Relaxed structures: R-3m KBiS2(10-14) on Fm-3m NaI(110)

3 cells of KBiS2(10-14) on 4 of NaI(110), with [20-2-1] along [1-10]; the film is strained by +3.6% and +3.1% in the plane and −0.9% along its normal. The learned potential PET-MAD placed the film on the substrate, for up to three pairs of terminations. DFT then relaxed up to 6 Å on each side of the interface, with the rest of the substrate held and the rest of the film rigid, and the same atoms of each slab alone.

The interface (21 Bi, 32 I, 21 K, 32 Na and 42 S atoms), relaxed in r2SCAN+rVV10:
148
Lattice="9.0239 0 0 0 12.7618 0 0 0 50.4" pbc="T T F"
I 2.258 0.002 6.828
I 6.77 0.002 6.828
I 2.258 6.383 6.828
I 6.77 6.383 6.828
Na 2.253 3.196 7.087
Na 6.765 3.196 7.087
Na 2.253 9.577 7.087
Na 6.765 9.577 7.087
Na 0.004 0.003 9.019
Na 4.516 0.003 9.019
Na 0.004 6.384 9.019
Na 4.516 6.384 9.019
I 4.511 3.192 9.15
I 9.023 3.192 9.15
I 4.511 9.573 9.15
I 9.023 9.573 9.15
I 2.256 0 11.37
I 6.768 0 11.37
Na 2.256 3.19 11.37
Na 6.768 3.19 11.37
I 2.256 6.381 11.37
I 6.768 6.381 11.37
Na 2.256 9.571 11.37
Na 6.768 9.571 11.37
Na 0 0 13.626
Na 4.512 0 13.626
I 0 3.19 13.626
I 4.512 3.19 13.626
Na 0 6.381 13.626
Na 4.512 6.381 13.626
I 0 9.571 13.626
I 4.512 9.571 13.626
I 2.256 0 15.882
I 6.768 0 15.882
Na 2.256 3.19 15.882
Na 6.768 3.19 15.882
I 2.256 6.381 15.882
I 6.768 6.381 15.882
Na 2.256 9.571 15.882
Na 6.768 9.571 15.882
I 4.523 3.192 18.068
I 9.011 3.193 18.098
Na 8.959 6.398 18.142
I 0.034 9.576 18.108
I 4.565 9.574 18.112
Na 4.523 12.754 18.147
Na 8.96 12.752 18.141
Na 4.521 6.392 18.151
I 2.191 0 20.336
Na 2.287 3.197 20.284
Na 6.773 3.196 20.334
I 2.185 6.39 20.338
Na 2.442 9.574 20.406
Na 6.945 9.574 20.424
I 6.715 0.011 20.5
I 6.72 6.381 20.498
I 4.529 3.208 22.409
I 0.086 3.194 22.482
Na 8.99 0.067 22.619
Na 8.984 6.319 22.642
I 0.296 9.573 22.574
I 4.802 9.582 22.577
Na 4.112 0.141 22.686
Na 4.115 6.28 22.684
S 3.354 0.741 25.389
S 3.34 5.708 25.385
K 5.882 3.222 25.481
K 5.931 7.634 25.522
K 5.943 11.587 25.516
Bi 1.138 3.236 25.679
S 8.386 5.259 25.74
S 8.389 1.201 25.752
Bi 1.547 7.594 25.827
Bi 1.554 11.635 25.832
S 3.252 9.611 25.876
S 8.266 9.609 25.949
S 1.329 3.237 28.34
S 1.353 7.427 28.436
S 1.356 11.8 28.437
K 3.903 1.101 28.49
K 3.902 5.366 28.489
Bi 8.29 9.614 28.505
Bi 8.317 1.106 28.556
Bi 8.319 5.363 28.559
S 6.415 3.233 28.689
S 6.431 7.464 28.684
K 3.927 9.62 28.748
S 6.432 11.765 28.681
S 8.385 1.106 31.451
S 8.385 5.36 31.451
S 8.385 9.614 31.451
K 1.9 3.239 31.573
Bi 6.417 3.232 31.572
K 1.9 7.493 31.573
Bi 6.417 7.486 31.572
K 1.9 11.747 31.573
Bi 6.417 11.74 31.572
S 4.447 1.111 31.694
S 4.447 5.365 31.694
S 4.447 9.619 31.694
S 6.397 3.233 34.412
S 6.397 7.487 34.412
S 6.397 11.741 34.412
Bi 4.429 1.105 34.533
K 8.935 1.112 34.535
Bi 4.429 5.359 34.533
K 8.935 5.366 34.535
Bi 4.429 9.613 34.533
K 8.935 9.62 34.535
S 2.459 3.238 34.655
S 2.459 7.492 34.655
S 2.459 11.746 34.655
S 4.409 1.106 37.374
S 4.409 5.36 37.374
S 4.409 9.614 37.374
Bi 2.441 3.232 37.495
K 6.947 3.239 37.496
Bi 2.441 7.486 37.495
K 6.947 7.493 37.496
Bi 2.441 11.74 37.495
K 6.947 11.747 37.496
S 0.471 1.111 37.617
S 0.471 5.365 37.617
S 0.471 9.619 37.617
S 2.433 3.232 40.397
S 2.433 7.486 40.397
S 2.433 11.74 40.397
K 4.93 1.106 40.456
K 4.93 5.36 40.456
K 4.93 9.614 40.456
Bi 0.561 1.11 40.604
Bi 0.561 5.364 40.604
Bi 0.561 9.617 40.604
S 7.488 3.235 40.678
S 7.488 7.489 40.678
S 7.488 11.743 40.678
S 0.501 1.097 43.262
Bi 7.369 3.258 43.269
S 0.501 5.351 43.262
Bi 7.369 7.511 43.269
S 0.501 9.605 43.262
Bi 7.369 11.765 43.269
S 5.59 1.102 43.463
S 5.59 5.356 43.463
S 5.59 9.61 43.463
K 2.986 3.224 43.572
K 2.986 7.478 43.572
K 2.986 11.732 43.572

The strained slab of R-3m KBiS2(10-14) alone (21 Bi, 21 K and 42 S atoms), relaxed in r2SCAN+rVV10:
84
Lattice="9.0239 0 0 0 12.7618 0 0 0 32" pbc="T T F"
K 5.88 3.3 6.98
K 5.88 7.553 6.979
K 5.874 11.809 6.982
S 3.298 1.151 7.081
S 3.298 5.406 7.08
S 3.292 9.651 7.082
S 8.357 1.2 7.286
Bi 1.469 3.01 7.277
S 8.352 5.455 7.285
Bi 1.472 7.266 7.277
S 8.353 9.714 7.286
Bi 1.462 11.517 7.279
S 1.355 3.194 9.877
S 1.355 7.447 9.877
S 1.356 11.7 9.879
Bi 8.296 1.125 9.968
Bi 8.297 5.379 9.963
Bi 8.295 9.632 9.97
K 3.905 1.086 10.082
S 6.423 3.225 10.142
K 3.906 5.34 10.082
S 6.423 7.482 10.142
K 3.905 9.594 10.083
S 6.423 11.734 10.143
S 8.38 1.11 12.921
S 8.38 5.364 12.921
S 8.38 9.617 12.921
K 1.895 3.243 13.043
Bi 6.412 3.236 13.042
K 1.895 7.497 13.043
Bi 6.412 7.489 13.042
Bi 6.412 11.743 13.042
K 1.895 11.75 13.043
S 4.442 1.115 13.164
S 4.442 5.369 13.164
S 4.442 9.623 13.164
S 6.392 3.236 15.882
S 6.392 7.49 15.882
S 6.392 11.744 15.882
Bi 4.424 1.109 16.003
K 8.931 1.116 16.004
Bi 4.424 5.362 16.003
K 8.931 5.37 16.004
Bi 4.424 9.616 16.003
K 8.931 9.623 16.004
S 2.454 3.242 16.125
S 2.454 7.496 16.125
S 2.454 11.75 16.125
S 4.404 1.11 18.843
S 4.404 5.364 18.843
S 4.404 9.617 18.843
Bi 2.436 3.236 18.964
K 6.943 3.243 18.965
Bi 2.436 7.489 18.964
K 6.943 7.497 18.965
Bi 2.436 11.743 18.964
K 6.943 11.75 18.965
S 0.466 1.115 19.086
S 0.466 5.369 19.086
S 0.466 9.623 19.086
K 4.925 1.109 21.926
S 2.429 3.236 21.867
K 4.925 5.363 21.926
S 2.429 7.49 21.867
K 4.925 9.617 21.926
S 2.429 11.744 21.867
Bi 0.556 1.113 22.073
S 7.483 3.238 22.148
Bi 0.556 5.367 22.073
S 7.483 7.492 22.148
Bi 0.556 9.621 22.073
S 7.483 11.746 22.148
S 0.496 1.1 24.732
Bi 7.364 3.261 24.738
S 0.496 5.354 24.732
Bi 7.364 7.515 24.738
S 0.496 9.608 24.732
Bi 7.364 11.769 24.738
S 5.585 1.106 24.933
S 5.585 5.359 24.933
S 5.585 9.613 24.933
K 2.982 3.228 25.041
K 2.982 7.482 25.041
K 2.982 11.736 25.041
